Relaxed structures: amorphous Sn33Zn29Hf19In19 oxide

A learned potential made each cell by melting and quenching, and DFT then relaxed it at 0 K.

A cell of the glass, with its volume free (Hf8In6O60Sn12Zn11), relaxed in r2SCAN+rVV10:
97
Lattice="10.7186 0 0 0 10.7186 0 0 0 10.7186" pbc="T T T"
O 3.641 8.935 0.2
O 0.535 8.796 0.334
Sn 2.963 4.41 0.488
Sn 10.154 4.103 0.644
O 6.531 6.678 0.645
Zn 8.334 7.293 0.617
In 9.558 10.055 0.739
O 2.197 0.562 0.873
O 9.789 6.136 0.964
Hf 2.141 7.88 1.12
O 7.917 0.636 1.274
O 5.133 1.177 1.263
O 4.863 4.119 1.31
O 8.237 3.792 1.423
O 2.864 6.136 1.365
O 10.304 2.295 1.666
O 5.707 9.069 1.789
In 3.906 10.35 1.807
In 6.661 5.014 2.051
O 2.539 3.252 2.154
O 8.877 8.627 2.268
Sn 1.333 1.538 2.37
O 0.115 10.632 2.439
O 0.392 4.758 2.514
Sn 8.37 2.128 2.61
Hf 4.676 2.593 2.55
Zn 7.185 9.797 2.708
O 0.948 7.7 2.932
O 3.311 8.581 2.929
Hf 10.041 6.473 3.013
O 6.531 2.886 3.184
Zn 5.118 7.747 3.165
O 3.301 1.04 3.351
O 8.211 5.641 3.511
O 5.545 5.968 3.659
O 8.19 0.291 3.832
Hf 9.966 9.73 3.925
Hf 1.67 4.387 4.028
O 1.158 2.297 4.26
O 9.084 2.907 4.406
O 3.803 3.548 4.359
O 2.854 5.99 4.438
O 6.273 8.762 4.418
Sn 2.27 7.932 4.608
O 9.534 7.902 4.693
O 0.126 5.579 4.788
O 1.074 9.544 4.841
Sn 8.22 4.597 5.23
Sn 4.651 5.175 5.237
O 5.205 0.699 5.326
Zn 7.654 7.836 5.35
Hf 3.45 1.695 5.382
O 9.994 0.393 5.521
Zn 7.943 0.538 5.772
O 6.358 4.059 5.778
Sn 10.567 2.486 5.906
O 3.917 8.21 5.869
Sn 5.34 9.608 6.078
O 1.665 3.587 6.183
O 8.16 6.301 6.347
O 2.443 0.445 6.397
In 10.305 6.803 6.452
O 1.57 7.72 6.609
O 9.495 4.014 6.703
O 7.289 9.53 6.69
Hf 0.721 10.215 6.767
O 4.365 2.64 6.996
O 4.002 5.535 7.044
O 7.924 1.794 7.202
O 9.991 8.88 7.546
O 0.212 1.416 7.585
Sn 6.309 2.916 7.593
O 4.375 9.823 7.867
In 2.701 3.775 7.981
Hf 3.124 8.138 8.04
Zn 8.801 4.928 8.438
Zn 4.202 0.906 8.494
O 6.866 4.588 8.504
O 10.227 6.239 8.454
Zn 8.02 9.302 8.46
O 1.667 9.636 8.554
Zn 9.266 1.867 8.714
Zn 5.276 5.59 8.656
O 4.877 7.424 8.925
O 5.843 1.736 9.112
O 2.764 1.977 9.093
Sn 0.108 7.983 9.251
O 3.831 4.587 9.47
O 2.008 7.239 9.532
O 9.323 3.52 9.635
In 1.314 0.748 9.694
O 10.01 0.45 9.813
O 6.636 9.748 9.832
O 8.932 8.456 9.952
O 1.209 3.971 10.402
Zn 6.534 0.861 10.629
Sn 5.547 8.304 10.593

A cell of the glass, with its volume free (Hf8In6O63Sn13Zn12), relaxed in r2SCAN+rVV10:
102
Lattice="10.8023 0 0 0 10.8023 0 0 0 10.8023" pbc="T T T"
Hf 7.484 7.52 0.045
Sn 5.005 10.371 0.233
Sn 5 2.807 0.357
Zn 0.699 6.382 0.375
O 9.325 3.122 0.467
Zn 8.085 4.619 0.526
O 6.167 1.15 0.732
O 9.392 0.535 0.954
O 2.58 7.408 1.146
In 4.161 6.135 1.168
O 6.231 6.282 1.259
O 3.155 10.594 1.565
Sn 1.823 1.297 1.69
O 3.478 2.432 1.734
O 0.833 3.154 1.657
O 0.364 9.294 1.755
O 8.229 8.007 2.008
O 5.397 9.3 1.979
Zn 9.3 9.768 2.048
O 5.795 3.631 2.074
O 0.473 6.227 2.221
Zn 9.78 2.031 2.268
O 8.373 5.148 2.352
O 3.615 4.958 2.827
Sn 1.382 7.967 2.867
Hf 6.542 5.187 3.119
Zn 9.488 6.543 3.089
In 1.58 4.567 3.167
O 7.818 10.365 3.222
O 0.624 1.015 3.262
Sn 4.176 10.328 3.284
O 5.385 1.249 3.424
Sn 6.802 8.619 3.385
Sn 4.306 3.042 3.499
O 8.449 2.547 3.661
O 5.671 6.947 3.733
O 3.012 8.722 3.693
O 10.664 4.924 4.348
O 10.55 7.778 4.32
Sn 7.266 1.067 4.418
O 2.443 2.911 4.352
O 2.144 6.462 4.579
O 5.593 3.976 4.713
O 5.461 9.546 4.695
O 7.782 5.363 4.816
O 3.248 0.381 4.864
In 3.998 7.412 5.046
O 7.971 8.109 4.998
Sn 9.15 3.877 5.139
Hf 1.391 1.152 5.164
O 0.618 10.116 5.53
O 8.695 0.21 5.641
O 10.579 2.51 5.66
Hf 9.652 9.119 5.836
Hf 0.594 6.193 5.881
O 5.998 1.327 5.992
Sn 7.36 6.619 6.351
Hf 4.702 10.606 6.415
O 8.122 2.759 6.463
O 5.391 6.886 6.524
In 6.045 3.348 6.682
O 9.672 5.346 6.685
O 3.466 8.855 6.686
O 0.224 7.835 6.976
O 1.71 4.984 7.055
Hf 9.513 1.333 7.239
Zn 1.593 9.289 7.153
O 0.895 1.259 7.323
Zn 0.823 3.296 7.29
O 3.585 0.988 7.426
O 8.394 7.933 7.49
O 7.159 5.014 7.605
O 6.064 9.66 7.619
O 9.665 10.121 7.703
O 4.58 4.06 7.953
In 4.778 7.986 8.277
Zn 8.915 4.714 8.436
O 10.019 3.062 8.597
Sn 7.815 9.729 8.609
O 8.005 0.96 8.7
Zn 9.967 7.51 8.729
Hf 2.9 4.825 8.767
O 3.191 6.755 8.943
Sn 2.368 0.943 8.952
O 2.003 2.928 9.046
O 1.513 9.949 9.005
Zn 5.906 5.043 9.178
O 6.126 6.936 9.484
O 4.01 9.249 9.797
O 1.101 4.968 10.026
O 8.731 6.023 10.048
O 0.538 7.797 9.997
O 8.998 8.809 10.011
O 4.043 1.247 10.135
Zn 2.395 8.27 10.053
O 6.735 3.516 10.227
Sn 0.347 3.167 10.385
O 6.698 9.443 10.351
O 4.108 4.555 10.544
Zn 0.019 9.692 10.527
O 1.018 1.168 10.653
In 7.982 1.606 10.65

A cell of the glass, with its volume free (Hf7In8O61Sn12Zn11), relaxed in r2SCAN+rVV10:
99
Lattice="10.6959 0 0 0 10.6959 0 0 0 10.6959" pbc="T T T"
O 0.955 6.365 0.146
O 1.419 2.451 0.301
O 8.613 6.21 0.361
In 9.2 2.552 0.547
O 2.947 10.348 0.583
Zn 3.259 2.669 0.744
O 8.349 9.01 0.747
Hf 1.152 0.515 0.798
O 2.983 4.667 0.802
O 0.402 9.154 0.78
In 0.889 4.482 1.113
O 6.79 0.677 1.251
O 3.172 7.491 1.27
Hf 6.024 2.568 1.359
In 4.481 9.242 1.489
O 9.852 0.819 1.625
Sn 4.514 5.824 1.616
O 5.796 7.416 1.741
Sn 7.781 7.305 1.753
Hf 1.157 7.528 1.895
O 5.82 4.438 2.177
Zn 9.613 9.49 2.186
O 10.368 3.452 2.342
O 4.278 2.112 2.361
O 7.917 2.705 2.416
O 9.846 7.507 2.69
O 1.762 1.047 2.788
O 1.35 5.791 2.827
O 7.787 5.908 3.247
Zn 8.792 4.239 3.255
Sn 8.805 1.19 3.422
O 4.639 10.169 3.354
O 1.834 8.6 3.54
O 7.652 8.555 3.519
O 4.233 5.93 3.614
Zn 0.767 2.419 3.743
Sn 3.481 1.122 3.901
O 9.959 10.26 3.954
O 7.04 0.856 4.271
In 6.071 5.33 4.449
Zn 0.927 5.101 4.524
Sn 8.959 7.066 4.57
Sn 6.318 9.653 4.579
In 3.179 7.302 4.664
O 9.763 2.299 4.755
O 9.715 5.075 4.859
O 1.799 3.416 5.031
O 4.305 2.597 5.132
Sn 0.837 9.559 5.067
O 7.252 3.676 5.165
O 4.978 8.273 5.267
O 2.177 0.46 5.408
O 10.516 7.807 5.596
Hf 6.162 2.086 5.803
O 7.474 6.567 5.839
O 5.202 0.169 5.943
O 2.161 5.876 5.859
O 7.769 9.546 6.074
O 4.849 5.158 6.234
O 2.356 8.574 6.217
Hf 9.297 3.592 6.36
Hf 3.159 4.018 6.388
Sn 4.136 9.373 6.842
O 0.13 10.286 6.843
O 7.977 1.829 6.897
In 0.935 6.873 7.314
O 10.656 2.354 7.43
In 7.311 8.012 7.362
In 8.922 0.086 7.459
Sn 1.47 0.953 7.524
O 10.324 5.043 7.46
O 5.586 2.972 7.599
Zn 6.224 5.092 7.553
O 2.749 2.49 7.743
O 5.308 8.259 7.917
O 8.045 4.124 7.986
O 3.253 10.623 8.133
O 2.28 4.97 8.333
Zn 0.787 3.703 8.632
Zn 4.342 1.573 8.738
O 7.125 6.405 8.724
O 10.014 7.273 8.656
O 6.187 0.67 8.803
Sn 7.172 2.434 8.807
O 2.352 7.765 8.803
O 8.275 9.326 8.829
Hf 9.024 5.592 9.216
O 0.947 0.235 9.415
O 8.672 1.173 9.596
Zn 2.407 9.494 9.584
Zn 5.688 7.486 9.674
Sn 2.746 6.137 9.891
Zn 9.815 8.579 10.024
O 10.173 4.059 10.103
O 4.707 5.972 10.198
Sn 7.192 10.365 10.287
O 4.834 2.445 10.402
O 5.585 9.199 10.466
O 7.34 3.361 10.562
